Relaxed crystal structures

MnSc2S4 (Fd-3m), relaxed in PBE:
{"group": "Fd-3m", "origin": 2, "cell": {"a": 10.604}, "sites": [["Mn", "8a", 0.125, 0.125, 0.125], ["Sc", "16d", 0.5, 0.5, 0.5], ["S", "32e", 0.256, 0.256, 0.256]]}

Eu4MnS5 (I4), relaxed in PBE:
{"group": "I4", "cell": {"a": 9.025, "c": 5.814}, "sites": [["Mn", "2a", 0, 0, 0.045], ["Eu", "8c", 0.2014, 0.4021, -0.0084], ["S", "8c", 0.287, 0.0954, -0.008], ["S", "2a", 0, 0, 0.4691]]}

MnSO4 (I41/amd), relaxed in PBE:
{"group": "I4_1/amd", "origin": 2, "cell": {"a": 6.981, "c": 5.761}, "sites": [["Mn", "4a", 0, 0.75, 0.125], ["S", "4b", 0, 0.25, 0.375], ["O", "16h", 0, 0.0809, 0.2145]]}

Mn2O2(SO4) (P-42m), relaxed in PBE:
{"group": "P-42m", "cell": {"a": 7.605, "c": 4.611}, "sites": [["Mn", "4n", 0.132, 0.132, 0.2452], ["O", "4n", 0.1141, 0.1141, 0.7377], ["S", "2e", 0.5, 0, 0], ["O", "8o", 0.3902, 0.1169, 0.1881]]}

Lu2MnS4 (Fd-3m), relaxed in PBE:
{"group": "Fd-3m", "origin": 2, "cell": {"a": 10.92}, "sites": [["Mn", "8a", 0.125, 0.125, 0.125], ["Lu", "16d", 0.5, 0.5, 0.5], ["S", "32e", 0.254, 0.254, 0.254]]}
